Relaxed structures from a DFT study of an O vacancy holding one H in amorphous In-Ga-Zn oxide (In:Ga:Zn = 2:1:3)

They can include metastable forms and reference structures, such as a clean host or a free molecule. Learned potentials proposed many of the starting structures, and made any amorphous part.

A periodic cell (Ga12HIn24O89Zn36, charge +1), relaxed in r2SCAN:
162
Lattice="12.6329 0 0 0 12.6329 0 0 0 12.6329" pbc="T T T"
In 5.479 2.877 0.013
Zn 8.523 9.377 0.087
In 6.456 12.013 0.122
Zn 11.008 7.047 0.377
In 1.845 8.39 0.432
Zn 11.47 9.858 0.39
O 3.434 2.151 0.508
Ga 0.66 5.08 0.529
Zn 4.192 5.69 0.488
Zn 1.461 1.795 0.582
O 8.465 11.237 0.597
Zn 10.909 0.546 0.746
O 1.647 10.748 0.659
O 12.123 2.003 0.857
O 2.229 6.105 0.878
O 5.43 7.088 0.884
O 5.649 10.273 1.083
O 12.494 8.339 1.18
O 6.293 1.096 1.333
Zn 3.604 10.794 1.288
O 11.232 11.412 1.571
O 9.364 3.98 1.711
O 5.092 4.205 1.665
In 8.01 2.301 1.88
O 8.049 8.708 1.939
In 8.292 6.661 2.004
O 9.476 0.855 2.098
O 2.956 8.949 2.133
Zn 0.565 11.612 2.118
O 0.175 4.482 2.225
O 10.423 6.476 2.214
Ga 9.284 11.608 2.203
O 1.413 0.761 2.351
Zn 3.739 2.825 2.359
Zn 4.575 7.938 2.378
Ga 6.743 9.832 2.547
Zn 0.329 2.39 2.916
Zn 2.127 5.667 2.85
Zn 11.807 7.707 2.926
O 3.994 11.62 3.044
O 7.333 11.497 3.102
Zn 5.732 0.162 3.161
In 10.904 4.544 3.268
Ga 5.439 5.106 3.281
O 7.196 5.653 3.363
O 4.104 6.375 3.399
O 2.805 4.031 3.541
O 4.553 1.64 3.648
Zn 1.608 8.925 3.587
O 0.984 7.053 3.697
O 5.54 9.056 3.74
O 0.904 10.69 3.789
O 7.925 2.325 3.942
In 2.774 0.524 4.017
O 11.353 2.517 3.984
O 9.862 11.587 3.967
O 11.134 8.811 4.244
In 9.791 1.24 4.267
O 1.503 2.108 4.693
In 4.046 10.331 4.709
In 11.677 10.758 4.758
O 5.62 4.271 4.937
O 9.628 4.806 4.916
In 7.741 4.161 5.062
Zn 3.771 6.987 5.173
In 7.937 11.509 5.202
Ga 2.576 3.625 5.349
O 12.178 5.037 5.266
O 2.783 8.706 5.267
O 6.075 12.582 5.344
Zn 5.638 2.077 5.37
Ga 0.784 6.314 5.403
O 7.979 9.456 5.372
Zn 6.378 8.536 5.521
Zn 9.702 8.708 5.473
O 3.182 11.973 5.776
O 2.517 5.623 5.891
O 12.281 12.475 5.907
O 9.188 0.325 6.04
O 3.927 2.629 6.158
In 0.196 1.89 6.252
O 5.293 7.183 6.35
O 5.135 9.919 6.516
O 10.787 10.158 6.634
O 7.169 2.597 6.662
Zn 5.529 5.256 6.666
In 10.652 5.281 6.679
O 0.511 7.526 6.74
H 11.267 2.529 6.836
O 10.019 7.293 6.827
Zn 1.443 11.848 6.759
O 7.489 5.472 6.993
Ga 1.979 8.627 6.975
O 1.521 3.508 7.085
In 5.1 11.918 7.139
Zn 10.887 12.006 7.344
Zn 11.541 8.525 7.409
Zn 8.145 0.97 7.548
O 1.247 10.144 7.516
O 1.527 0.893 7.704
Zn 8.351 7.115 7.79
Zn 2.779 5.677 7.875
In 3.212 2.177 7.981
O 9.657 3.981 8.162
O 3.054 7.737 8.218
In 5.092 8.413 8.162
O 6.98 12.07 8.166
In 7.553 3.83 8.334
O 4.48 4.67 8.252
Zn 10.63 2.303 8.438
O 4.599 0.645 8.631
O 9.858 0.583 8.594
Zn 0.525 4.047 8.646
O 7.148 8.39 8.593
O 11.785 5.472 8.673
O 12.179 11.962 9.01
O 11.952 8.531 9.331
Zn 0.417 10.21 9.291
O 7.602 2.01 9.408
O 5.012 10.196 9.38
Zn 0.721 0.877 9.479
O 1.806 5.349 9.546
Ga 6.234 0.707 9.638
O 12.22 2.564 9.575
In 7.277 10.357 9.575
Zn 10.142 5.164 9.734
O 9.267 6.894 9.697
O 9.342 10.322 9.844
O 2.597 2.384 9.909
Ga 5.102 5.182 9.914
O 6.936 4.997 10.01
O 5.042 7.038 10.047
In 0.174 6.711 10.068
Zn 10.187 8.634 10.202
O 2.069 10.871 10.27
In 10.481 11.982 10.279
Zn 3.22 7.643 10.355
In 7.407 6.987 10.667
Ga 3.813 10.503 10.734
O 7.022 12.095 10.805
Zn 2.5 4.047 10.874
O 5.364 1.687 11.002
Zn 8.661 2.038 11.003
O 1.514 7.834 11.102
In 3.429 1 11.249
O 9.933 3.857 11.192
O 7.141 8.925 11.399
O 1.29 0.646 11.503
O 4.334 4.546 11.49
O 11.965 10.917 11.479
O 10.246 1.043 11.55
In 11.755 2.795 11.602
Ga 1.06 11.46 11.709
O 3.728 8.995 11.828
O 12.057 5.829 11.959
O 4.209 11.818 12.019
O 1.085 3.624 12.116
O 10.192 8.582 12.195
Zn 5.53 8.671 12.443
O 7.634 3.02 12.482
Ga 8.886 4.439 12.618
O 8.295 6.159 12.56

A periodic cell (Ga12HIn24O89Zn36, charge +1), relaxed in HSE06:
162
Lattice="12.6329 0 0 0 12.6329 0 0 0 12.6329" pbc="T T T"
In 5.472 2.877 0.013
Zn 8.512 9.374 0.09
In 6.453 12.014 0.124
Zn 11.029 7.066 0.384
In 1.837 8.38 0.432
Zn 11.477 9.87 0.39
O 3.433 2.168 0.509
Ga 0.653 5.071 0.527
Zn 4.183 5.68 0.49
Zn 1.448 1.798 0.573
O 8.443 11.229 0.615
Zn 10.892 0.559 0.727
O 1.638 10.753 0.665
O 12.119 2 0.812
O 2.219 6.089 0.89
O 5.398 7.092 0.888
O 5.645 10.281 1.076
O 12.499 8.347 1.191
O 6.293 1.093 1.328
Zn 3.597 10.782 1.288
O 11.222 11.428 1.563
O 9.354 3.966 1.699
O 5.094 4.197 1.671
In 8.004 2.296 1.871
O 8.023 8.699 1.935
In 8.299 6.67 1.997
O 9.461 0.858 2.084
O 2.938 8.935 2.123
Zn 0.561 11.625 2.125
O 0.145 4.478 2.214
O 10.413 6.467 2.207
Ga 9.293 11.617 2.194
O 1.409 0.785 2.36
Zn 3.742 2.842 2.375
Zn 4.559 7.931 2.393
Ga 6.734 9.841 2.537
Zn 2.114 5.665 2.858
Zn 11.795 7.696 2.94
Zn 0.346 2.408 2.958
O 3.981 11.614 3.05
O 7.325 11.494 3.105
Zn 5.721 0.162 3.162
In 10.875 4.526 3.24
Ga 5.465 5.119 3.271
O 7.213 5.659 3.343
O 4.108 6.356 3.41
O 2.74 4.009 3.551
Zn 1.605 8.925 3.588
O 4.538 1.636 3.656
O 0.971 7.051 3.716
O 5.53 9.073 3.735
O 0.871 10.679 3.786
O 7.933 2.336 3.922
O 11.322 2.521 3.941
In 2.773 0.523 4.011
O 9.868 11.608 3.955
O 11.087 8.831 4.213
In 9.782 1.246 4.25
O 1.499 2.076 4.727
In 4.044 10.339 4.714
In 11.659 10.752 4.753
O 5.644 4.281 4.924
O 9.626 4.801 4.901
In 7.75 4.15 5.056
Zn 3.77 6.982 5.181
In 7.94 11.519 5.18
O 12.168 5.046 5.292
O 2.791 8.713 5.264
O 6.084 12.588 5.349
Zn 5.628 2.092 5.377
Ga 2.561 3.616 5.366
Ga 0.782 6.308 5.42
O 7.978 9.483 5.389
Zn 6.368 8.57 5.516
Zn 9.697 8.714 5.491
O 3.183 11.979 5.757
O 2.511 5.619 5.903
O 12.293 12.454 5.914
O 9.173 0.335 6.01
O 3.928 2.655 6.178
In 0.222 1.848 6.297
O 5.3 7.199 6.349
O 5.118 9.935 6.519
O 10.81 10.14 6.632
O 7.183 2.613 6.654
Zn 5.556 5.272 6.66
In 10.634 5.28 6.665
O 0.528 7.537 6.739
Zn 1.458 11.827 6.748
H 11.287 2.516 6.801
O 10.019 7.285 6.832
O 7.508 5.466 6.997
Ga 1.996 8.625 6.976
O 1.519 3.482 7.09
In 5.128 11.923 7.13
Zn 10.908 11.987 7.346
Zn 11.549 8.499 7.422
Zn 8.149 0.956 7.541
O 1.281 10.137 7.533
O 1.543 0.867 7.722
Zn 8.35 7.115 7.808
Zn 2.808 5.687 7.887
In 3.212 2.15 7.979
O 9.671 3.979 8.15
O 3.078 7.747 8.219
In 5.106 8.422 8.163
O 6.983 12.066 8.179
In 7.571 3.826 8.325
O 4.508 4.702 8.252
Zn 10.644 2.295 8.429
O 4.622 0.647 8.602
O 9.87 0.575 8.572
Zn 0.518 4.059 8.634
O 7.15 8.42 8.571
O 11.786 5.484 8.686
O 12.178 11.957 9.02
O 11.959 8.52 9.348
Zn 0.426 10.207 9.29
O 7.598 2.009 9.399
O 5.015 10.183 9.393
Zn 0.729 0.868 9.493
O 1.805 5.344 9.535
Ga 6.234 0.703 9.639
O 12.227 2.558 9.573
In 7.277 10.355 9.58
Zn 10.142 5.17 9.727
O 9.255 6.9 9.709
O 2.633 2.373 9.907
Ga 5.121 5.19 9.916
O 9.335 10.335 9.861
O 6.952 4.999 9.994
In 0.186 6.703 10.078
O 5.066 7.04 10.056
Zn 10.19 8.645 10.216
O 2.066 10.852 10.284
In 10.484 11.984 10.269
Zn 3.24 7.664 10.354
In 7.413 6.975 10.684
Ga 3.815 10.512 10.736
O 6.995 12.081 10.81
Zn 2.504 4.04 10.86
O 5.37 1.678 11.012
Zn 8.648 2.047 11.003
O 1.534 7.794 11.121
O 9.934 3.863 11.198
In 3.439 1.013 11.274
O 7.141 8.903 11.397
O 1.316 0.637 11.499
O 10.232 1.039 11.522
O 4.345 4.545 11.483
O 11.967 10.94 11.485
In 11.748 2.798 11.585
Ga 1.066 11.459 11.713
O 3.723 9.008 11.828
O 12.064 5.843 11.963
O 4.202 11.827 12.014
O 1.074 3.632 12.097
O 10.192 8.592 12.208
Zn 5.524 8.666 12.442
O 7.622 3.021 12.486
Ga 8.876 4.434 12.618
O 8.273 6.145 12.568

A periodic cell (Ga12HIn24O89Zn36, net moment 1 μB), relaxed in r2SCAN:
162
Lattice="12.6329 0 0 0 12.6329 0 0 0 12.6329" pbc="T T T"
Zn 8.56 9.39 0.136
In 6.456 11.956 0.11
Zn 4.259 5.659 0.41
Zn 1.398 1.846 0.512
O 3.397 2.097 0.452
Ga 0.783 5.015 0.547
Zn 11.495 9.861 0.507
Zn 11.009 7.13 0.593
In 1.747 8.391 0.552
O 8.481 11.256 0.638
O 1.648 10.724 0.711
Zn 10.925 0.718 0.757
O 12.089 2.202 0.751
O 2.319 6.11 0.858
O 5.515 7.049 0.948
O 5.65 10.233 1.108
O 6.179 1.039 1.281
Zn 3.609 10.755 1.335
O 12.454 8.385 1.463
O 11.258 11.54 1.535
O 5.193 4.154 1.552
O 9.275 3.873 1.652
In 7.863 2.238 1.807
In 8.023 6.634 1.902
O 7.991 8.69 1.944
O 9.468 0.955 2.112
Zn 0.583 11.647 2.143
Zn 3.887 2.653 2.215
O 0.262 4.431 2.247
O 10.166 6.431 2.188
O 2.955 8.938 2.177
Ga 9.34 11.702 2.204
O 1.402 0.813 2.387
Zn 4.599 7.965 2.395
Ga 6.746 9.861 2.579
Zn 0.415 2.487 2.822
Zn 2.237 5.732 2.851
In 10.808 4.503 3.045
O 7.316 11.531 3.107
O 3.948 11.63 3.076
Zn 5.709 0.137 3.174
Ga 5.263 5.019 3.243
Zn 11.682 7.453 3.233
O 3.156 4.077 3.314
O 7.092 5.521 3.334
O 4.126 6.453 3.448
Zn 1.499 8.85 3.589
O 4.536 1.618 3.688
O 1.077 6.958 3.781
O 5.524 9.114 3.764
O 0.901 10.667 3.788
O 7.619 2.186 3.859
O 11.509 2.393 3.994
O 9.847 11.68 3.973
In 2.737 0.554 4.069
O 10.947 8.945 4.09
In 9.66 1.488 4.297
O 11.499 5.896 4.551
O 1.618 2.353 4.689
In 3.931 10.314 4.719
In 11.646 10.79 4.711
O 9.587 3.95 4.811
In 7.565 4.069 4.937
O 5.44 4.296 4.968
Ga 2.985 3.661 5.105
Zn 3.645 6.921 5.247
In 7.97 11.557 5.178
O 2.724 8.677 5.266
Zn 5.655 1.929 5.445
Ga 0.579 6.001 5.409
O 6.057 12.543 5.373
Zn 6.333 8.614 5.537
Zn 9.695 8.745 5.481
O 7.965 9.512 5.469
O 2.444 5.383 5.788
O 3.1 11.991 5.804
In 0.006 1.997 5.927
O 12.286 12.474 5.87
O 9.155 0.429 6.021
O 3.929 2.536 6.192
In 10.409 5.164 6.289
O 5.265 7.226 6.332
O 12.44 4.408 6.394
O 5.042 9.903 6.528
O 7.16 2.606 6.636
Zn 5.638 5.365 6.633
O 10.857 10.119 6.645
O 0.492 7.359 6.711
O 7.649 5.467 6.829
O 10.02 7.206 6.753
Zn 1.365 11.911 6.82
H 11.116 2.195 6.853
Ga 1.896 8.558 6.947
In 5.094 11.863 7.15
Zn 11.558 8.416 7.382
Zn 11.005 11.969 7.378
O 1.329 1.159 7.549
O 1.262 10.124 7.541
Zn 8.165 0.929 7.585
Zn 8.385 7.158 7.764
In 3.171 2.156 8.021
O 9.745 4.049 8.135
Zn 2.892 5.699 8.06
O 3.05 7.706 8.149
Zn 0.311 4.341 8.201
O 4.715 4.765 8.224
In 5.064 8.398 8.197
O 6.996 12.041 8.17
In 7.58 3.852 8.267
O 2.115 3.964 8.342
Zn 10.547 2.304 8.404
O 4.633 0.669 8.531
O 9.942 0.534 8.615
O 7.156 8.4 8.56
O 12.302 11.936 9.049
O 7.619 1.992 9.348
O 11.968 8.4 9.296
Zn 0.495 10.073 9.366
O 5.04 10.197 9.388
Zn 0.87 0.792 9.481
Ga 6.228 0.683 9.607
O 12.013 5.019 9.65
In 7.324 10.351 9.58
Zn 10.104 5.223 9.743
O 9.291 6.947 9.662
O 9.398 10.316 9.831
Ga 5.201 5.222 9.921
O 2.454 2.01 9.981
O 7.049 4.997 9.951
O 2.232 5.924 10.094
O 5.167 7.074 10.102
Zn 10.267 8.646 10.255
O 2.154 10.996 10.268
In 10.567 11.945 10.321
In 0.268 6.759 10.397
Zn 2.403 3.987 10.493
Zn 3.15 7.551 10.526
In 7.418 7.033 10.616
Ga 3.836 10.412 10.756
O 7.05 12.099 10.8
O 5.28 1.583 10.939
Zn 8.682 1.998 10.959
O 9.869 3.834 11.162
O 1.326 8.344 11.18
In 3.383 0.814 11.361
In 11.802 2.9 11.375
O 4.382 4.481 11.409
O 7.19 8.965 11.415
O 10.261 1.02 11.523
O 11.98 10.753 11.456
O 1.185 0.54 11.66
Ga 1.048 11.352 11.736
O 3.784 8.896 11.829
O 1.138 3.655 11.972
O 4.248 11.695 12.083
O 10.221 8.591 12.244
O 12.149 5.962 12.255
O 7.588 2.947 12.401
In 5.444 2.888 12.471
O 8.162 6.095 12.493
Zn 5.587 8.629 12.466
Ga 8.811 4.397 12.569

A periodic cell (Ga12HIn24O89Zn36, net moment 1 μB), relaxed in HSE06:
162
Lattice="12.6329 0 0 0 12.6329 0 0 0 12.6329" pbc="T T T"
Zn 8.536 9.434 0.096
In 6.435 11.983 0.102
Zn 4.247 5.659 0.417
O 3.417 2.11 0.496
Zn 11.001 7.149 0.49
In 1.729 8.38 0.537
Zn 11.466 9.866 0.518
Zn 1.41 1.819 0.567
Ga 0.731 5.002 0.569
Zn 10.897 0.631 0.749
O 1.632 10.723 0.732
O 8.45 11.283 0.651
O 12.084 2.098 0.804
O 2.281 6.085 0.867
O 5.513 7.061 0.964
O 5.634 10.258 1.091
O 6.209 1.052 1.287
Zn 3.596 10.752 1.334
O 12.438 8.372 1.419
O 9.296 3.884 1.586
O 5.172 4.174 1.596
O 11.223 11.501 1.592
In 7.901 2.248 1.783
In 7.96 6.707 1.806
O 7.956 8.738 1.903
O 9.464 0.947 2.108
O 10.085 6.538 2.07
O 2.937 8.916 2.15
O 0.08 4.391 2.22
Zn 0.571 11.646 2.174
Ga 9.303 11.696 2.23
Zn 3.863 2.731 2.27
O 1.374 0.825 2.43
Zn 4.582 7.967 2.411
Ga 6.723 9.893 2.56
Zn 0.237 2.447 2.868
Zn 2.278 5.765 2.852
In 10.708 4.712 2.954
O 7.311 11.538 3.123
O 3.949 11.63 3.073
Zn 5.711 0.17 3.171
Ga 5.398 5.083 3.229
Zn 11.636 7.572 3.16
O 2.953 4.041 3.335
O 7.191 5.564 3.296
O 4.161 6.418 3.448
Zn 1.527 8.865 3.606
O 4.527 1.632 3.697
O 7.665 2.212 3.824
O 1.094 6.975 3.754
O 5.525 9.123 3.752
O 0.851 10.652 3.812
O 10.845 9.024 4.025
O 9.82 11.718 3.996
In 2.749 0.563 4.057
O 11.555 2.111 4.25
In 9.64 1.436 4.28
O 11.428 6.048 4.457
O 9.643 3.999 4.71
In 3.968 10.327 4.721
In 11.604 10.796 4.722
O 1.631 2.27 4.805
In 7.622 4.057 4.93
O 5.524 4.304 4.909
Ga 2.886 3.672 5.131
Zn 3.655 6.907 5.249
In 7.95 11.571 5.198
O 2.764 8.689 5.256
Ga 0.53 6.074 5.352
O 6.057 12.568 5.38
Zn 5.626 1.978 5.451
Zn 6.329 8.621 5.534
Zn 9.674 8.75 5.475
O 7.949 9.541 5.487
O 2.429 5.415 5.803
O 3.141 11.983 5.769
O 9.12 0.449 6.026
In 0.059 1.794 6.013
O 12.31 12.367 5.982
O 3.951 2.661 6.224
In 10.405 5.224 6.209
O 12.399 4.571 6.285
O 5.281 7.213 6.328
O 5.048 9.912 6.533
O 7.168 2.631 6.607
Zn 5.636 5.333 6.617
O 0.482 7.434 6.639
O 10.852 10.078 6.644
O 9.995 7.218 6.737
O 7.656 5.453 6.796
Zn 1.463 11.815 6.831
Ga 1.926 8.54 6.934
In 5.122 11.868 7.147
Zn 11.554 8.387 7.393
Zn 11.041 11.862 7.463
Zn 8.18 0.899 7.614
O 1.477 0.995 7.606
H 12.018 2.473 7.61
O 1.327 10.083 7.591
Zn 8.366 7.131 7.755
In 3.197 2.157 8.023
Zn 2.869 5.641 8.033
O 9.739 4.006 8.055
Zn 0.246 4.272 8.084
O 3.062 7.672 8.132
In 7.598 3.838 8.235
O 4.699 4.759 8.221
In 5.056 8.386 8.187
O 7.002 12.013 8.176
O 2.048 3.911 8.315
Zn 10.578 2.309 8.423
O 4.677 0.688 8.51
O 7.14 8.395 8.55
O 9.985 0.544 8.593
O 12.297 11.888 9.104
O 7.618 1.976 9.332
O 11.962 8.405 9.306
Zn 0.516 10.036 9.387
O 5.017 10.176 9.384
Zn 0.968 0.688 9.5
O 12.004 5.135 9.484
Ga 6.228 0.676 9.619
O 9.27 6.928 9.642
In 7.305 10.337 9.572
Zn 10.119 5.199 9.684
O 9.381 10.335 9.819
O 7.048 4.99 9.888
Ga 5.197 5.201 9.913
O 2.519 2.017 9.995
O 2.248 5.887 10.084
O 5.173 7.053 10.09
Zn 10.24 8.644 10.22
O 2.131 10.984 10.293
In 10.56 11.94 10.331
In 0.287 6.739 10.358
Zn 2.295 3.958 10.464
Zn 3.16 7.528 10.504
In 7.397 7.029 10.569
Ga 3.823 10.414 10.754
O 7.018 12.066 10.796
O 5.32 1.559 10.993
Zn 8.663 2.012 10.957
O 9.879 3.825 11.142
O 1.336 8.305 11.172
In 3.41 0.852 11.409
O 4.442 4.491 11.441
O 7.175 8.947 11.392
O 10.216 0.991 11.534
In 11.773 2.805 11.459
O 11.964 10.819 11.524
O 1.233 0.546 11.668
O 3.779 8.89 11.812
Ga 1.048 11.365 11.764
O 1.09 3.628 12.011
O 4.228 11.701 12.072
O 12.151 5.956 12.211
O 10.195 8.63 12.207
O 7.577 2.963 12.4
O 8.107 6.088 12.436
In 5.44 2.899 12.502
Ga 8.797 4.414 12.522
Zn 5.578 8.638 12.459

A periodic cell (Ga12HIn24O89Zn36, charge -1), relaxed in r2SCAN:
162
Lattice="12.6329 0 0 0 12.6329 0 0 0 12.6329" pbc="T T T"
Zn 8.542 9.487 0.057
In 6.431 12.02 0.083
In 1.806 8.427 0.449
O 3.411 2.149 0.502
Ga 0.743 5.115 0.478
Zn 4.276 5.711 0.479
Zn 11.016 7.149 0.453
Zn 11.494 9.917 0.492
Zn 1.4 1.876 0.587
O 8.482 11.329 0.631
O 12.091 2.106 0.749
O 1.639 10.824 0.703
Zn 10.862 0.694 0.833
O 2.323 6.15 0.801
O 5.559 7.075 0.984
O 5.649 10.27 1.073
O 6.223 1.066 1.323
O 12.481 8.398 1.306
Zn 3.604 10.826 1.309
O 9.3 3.908 1.644
O 11.257 11.541 1.6
O 5.084 4.183 1.69
In 7.934 2.232 1.837
In 8.119 6.723 1.867
O 8.041 8.767 1.904
O 10.257 6.47 2.139
O 2.988 8.987 2.094
Zn 0.578 11.776 2.148
O 0.249 4.585 2.16
O 9.468 0.903 2.291
Ga 9.316 11.649 2.259
O 1.455 0.916 2.438
Zn 3.744 2.774 2.354
Zn 4.546 7.929 2.4
Ga 6.729 9.861 2.544
Zn 2.148 5.621 2.815
In 10.874 4.514 3.009
Zn 11.765 7.472 3.045
Zn 0.673 2.675 3.136
O 7.279 11.527 3.092
O 3.959 11.622 3.086
Zn 5.698 0.146 3.177
Ga 5.458 5.13 3.259
O 7.213 5.7 3.38
O 4.055 6.318 3.365
O 2.541 3.83 3.487
Zn 1.566 8.986 3.509
O 1.118 7.112 3.581
O 4.521 1.62 3.673
O 5.538 9.047 3.733
O 11.482 2.59 3.752
O 0.929 10.755 3.758
O 7.633 2.385 3.869
O 9.792 11.2 3.953
In 2.75 0.537 4.136
O 11.264 8.717 4.331
In 9.693 1.794 4.389
O 11.697 5.758 4.586
In 4.021 10.3 4.719
In 11.684 10.705 4.733
O 9.636 4.055 4.907
O 5.516 4.34 4.933
O 1.467 2.082 5.009
In 7.624 4.208 5.044
In 8.004 11.515 5.135
Ga 0.656 6.359 5.237
Zn 3.68 6.927 5.163
O 2.755 8.688 5.238
Zn 5.675 2.022 5.353
Ga 2.585 3.603 5.436
Zn 9.705 8.714 5.406
O 7.967 9.441 5.426
O 6.103 12.557 5.354
Zn 6.362 8.531 5.529
O 2.341 5.554 5.689
O 3.215 11.946 5.829
O 9.191 0.447 5.859
O 12.384 12.257 5.973
O 3.964 2.583 6.16
O 5.246 7.166 6.297
In 12.563 1.706 6.356
In 10.614 5.166 6.401
O 5.114 9.88 6.523
O 7.176 2.576 6.635
Zn 5.512 5.276 6.695
O 9.987 7.163 6.72
O 0.488 7.473 6.679
O 10.765 10.064 6.651
H 12.29 4.684 6.789
O 7.511 5.452 6.914
Zn 1.521 11.805 6.884
Ga 1.963 8.554 6.952
In 5.138 11.881 7.131
O 1.907 3.771 7.449
Zn 11.504 8.4 7.379
Zn 11 11.832 7.431
Zn 8.196 0.901 7.499
O 1.365 10.079 7.619
O 1.576 0.902 7.758
Zn 8.373 7.106 7.75
In 3.273 2.162 8.03
Zn 2.708 5.53 7.958
Zn 10.726 2.196 8.149
O 9.732 3.935 8.1
O 3.058 7.622 8.137
O 7.029 12.015 8.136
In 5.052 8.368 8.163
In 7.624 3.791 8.283
O 4.548 4.647 8.26
Zn 0.25 3.931 8.362
O 9.891 0.484 8.52
O 7.135 8.354 8.548
O 4.664 0.617 8.618
O 12.217 11.855 9.068
O 11.943 5.346 9.193
O 11.927 8.475 9.287
O 7.616 1.964 9.373
Zn 0.479 10.082 9.376
O 5.009 10.152 9.381
Zn 0.719 0.818 9.489
O 12.194 2.445 9.531
In 7.293 10.309 9.54
Ga 6.27 0.656 9.634
Zn 10.122 5.162 9.675
O 9.262 6.905 9.654
O 7.001 4.966 9.933
Ga 5.158 5.165 9.908
O 2.205 5.744 9.905
O 9.353 10.301 9.861
O 2.771 2.395 9.992
O 5.119 7.02 10.058
In 0.252 6.764 10.238
Zn 10.219 8.621 10.222
O 2.107 10.934 10.3
In 10.488 11.971 10.312
Zn 3.142 7.483 10.374
In 7.388 7 10.591
Zn 2.542 4.076 10.832
Ga 3.809 10.409 10.754
O 7.049 12.019 10.78
Zn 8.676 2.033 10.959
O 5.418 1.503 11.096
O 1.406 8.214 11.072
O 9.887 3.852 11.161
In 3.425 0.93 11.298
O 7.163 8.925 11.398
O 1.282 0.661 11.517
In 11.752 2.839 11.499
O 4.463 4.526 11.52
O 11.963 10.903 11.526
O 10.197 1.018 11.57
Ga 1.049 11.474 11.728
O 3.77 8.865 11.804
O 1.102 3.669 12.046
O 4.204 11.735 12.048
O 12.101 5.952 12.089
O 10.202 8.646 12.218
O 7.589 2.982 12.447
O 8.183 6.115 12.484
Zn 5.566 8.648 12.467
In 5.445 2.864 12.613
Ga 8.822 4.415 12.565

A periodic cell (Ga12HIn24O89Zn36, charge -1), relaxed in HSE06:
162
Lattice="12.6329 0 0 0 12.6329 0 0 0 12.6329" pbc="T T T"
Zn 8.534 9.472 0.065
In 6.431 12.017 0.087
O 3.42 2.159 0.497
Ga 0.742 5.105 0.485
Zn 4.272 5.7 0.479
Zn 11.041 7.167 0.467
In 1.803 8.413 0.451
Zn 11.507 9.926 0.483
Zn 1.403 1.864 0.569
O 12.097 2.084 0.708
O 1.633 10.831 0.702
O 8.462 11.311 0.652
Zn 10.847 0.693 0.804
O 2.317 6.133 0.814
O 5.524 7.081 0.978
O 5.644 10.278 1.063
O 6.233 1.065 1.312
O 12.492 8.407 1.317
Zn 3.595 10.82 1.305
O 9.309 3.9 1.649
O 11.25 11.549 1.592
O 5.091 4.177 1.692
In 7.936 2.23 1.833
In 8.147 6.72 1.88
O 8.014 8.749 1.906
O 10.265 6.462 2.14
O 2.973 8.978 2.083
O 0.239 4.566 2.157
Ga 9.334 11.655 2.249
Zn 0.578 11.775 2.154
O 9.461 0.905 2.276
O 1.46 0.923 2.441
Zn 3.748 2.784 2.358
Zn 4.537 7.93 2.408
Ga 6.72 9.867 2.533
Zn 2.15 5.619 2.824
In 10.877 4.51 3.01
Zn 11.76 7.465 3.07
O 7.261 11.524 3.096
O 3.944 11.62 3.089
Zn 5.688 0.145 3.171
Zn 0.664 2.667 3.153
Ga 5.471 5.134 3.252
O 7.223 5.694 3.365
O 4.066 6.314 3.374
O 2.535 3.827 3.499
Zn 1.561 8.982 3.503
O 1.115 7.104 3.599
O 4.518 1.619 3.674
O 11.461 2.589 3.743
O 5.525 9.069 3.728
O 0.89 10.738 3.756
O 7.653 2.398 3.854
O 9.791 11.213 3.945
In 2.757 0.548 4.128
O 11.225 8.723 4.324
In 9.685 1.799 4.377
O 11.703 5.745 4.588
In 4.014 10.313 4.722
In 11.665 10.694 4.736
O 9.633 4.064 4.911
O 5.536 4.348 4.926
O 1.471 2.073 5.015
In 7.628 4.201 5.042
In 8.004 11.527 5.109
Ga 0.657 6.349 5.25
Zn 3.682 6.933 5.167
O 2.76 8.699 5.234
Zn 5.666 2.029 5.366
Ga 2.581 3.602 5.444
Zn 9.692 8.719 5.438
O 7.961 9.472 5.438
O 6.11 12.567 5.365
Zn 6.347 8.571 5.524
O 2.343 5.552 5.697
O 9.172 0.46 5.832
O 3.212 11.958 5.809
O 12.374 12.256 5.962
O 3.961 2.596 6.173
O 5.252 7.186 6.299
In 12.58 1.694 6.364
In 10.604 5.167 6.393
O 5.093 9.9 6.526
O 7.182 2.589 6.632
Zn 5.534 5.296 6.687
O 9.987 7.154 6.734
O 0.503 7.478 6.675
O 10.779 10.052 6.654
H 12.279 4.732 6.8
O 7.523 5.443 6.913
Ga 1.975 8.556 6.949
Zn 1.519 11.797 6.859
In 5.157 11.887 7.126
O 1.901 3.761 7.447
Zn 11.515 8.384 7.387
Zn 11.009 11.827 7.426
Zn 8.193 0.888 7.491
O 1.362 10.076 7.606
O 1.577 0.885 7.761
Zn 8.371 7.093 7.772
In 3.258 2.142 8.022
Zn 2.722 5.52 7.962
Zn 10.726 2.196 8.149
O 9.731 3.941 8.103
O 3.074 7.643 8.137
In 5.062 8.377 8.166
O 7.025 12.014 8.152
In 7.632 3.786 8.277
O 4.562 4.679 8.253
Zn 0.25 3.92 8.374
O 9.893 0.48 8.502
O 7.134 8.372 8.538
O 4.675 0.621 8.595
O 12.207 11.848 9.07
O 11.958 5.323 9.237
O 11.931 8.46 9.302
O 7.612 1.965 9.368
Zn 0.478 10.08 9.361
O 5.013 10.142 9.388
Zn 0.713 0.803 9.488
O 12.191 2.429 9.541
In 7.289 10.306 9.549
Ga 6.269 0.654 9.632
Zn 10.126 5.163 9.678
O 9.252 6.904 9.671
O 7.007 4.969 9.915
Ga 5.167 5.172 9.903
O 2.212 5.744 9.898
O 9.344 10.312 9.875
O 2.803 2.397 9.983
O 5.137 7.02 10.064
Zn 10.217 8.63 10.232
In 0.261 6.752 10.252
O 2.099 10.905 10.3
In 10.485 11.973 10.3
Zn 3.148 7.488 10.364
In 7.391 6.987 10.608
Ga 3.809 10.415 10.75
Zn 2.55 4.073 10.831
O 7.018 12.006 10.785
Zn 8.667 2.048 10.96
O 5.424 1.513 11.093
O 1.412 8.183 11.094
O 9.893 3.855 11.181
In 3.441 0.947 11.303
O 7.166 8.905 11.397
O 1.316 0.649 11.501
O 10.178 1.006 11.547
In 11.753 2.848 11.49
O 4.478 4.524 11.513
O 11.966 10.93 11.527
Ga 1.06 11.469 11.722
O 3.765 8.874 11.793
O 1.096 3.674 12.035
O 4.196 11.746 12.033
O 12.115 5.963 12.103
O 10.207 8.654 12.23
O 7.588 2.988 12.46
O 8.174 6.104 12.505
Zn 5.557 8.644 12.458
In 5.449 2.866 12.609
Ga 8.827 4.413 12.581
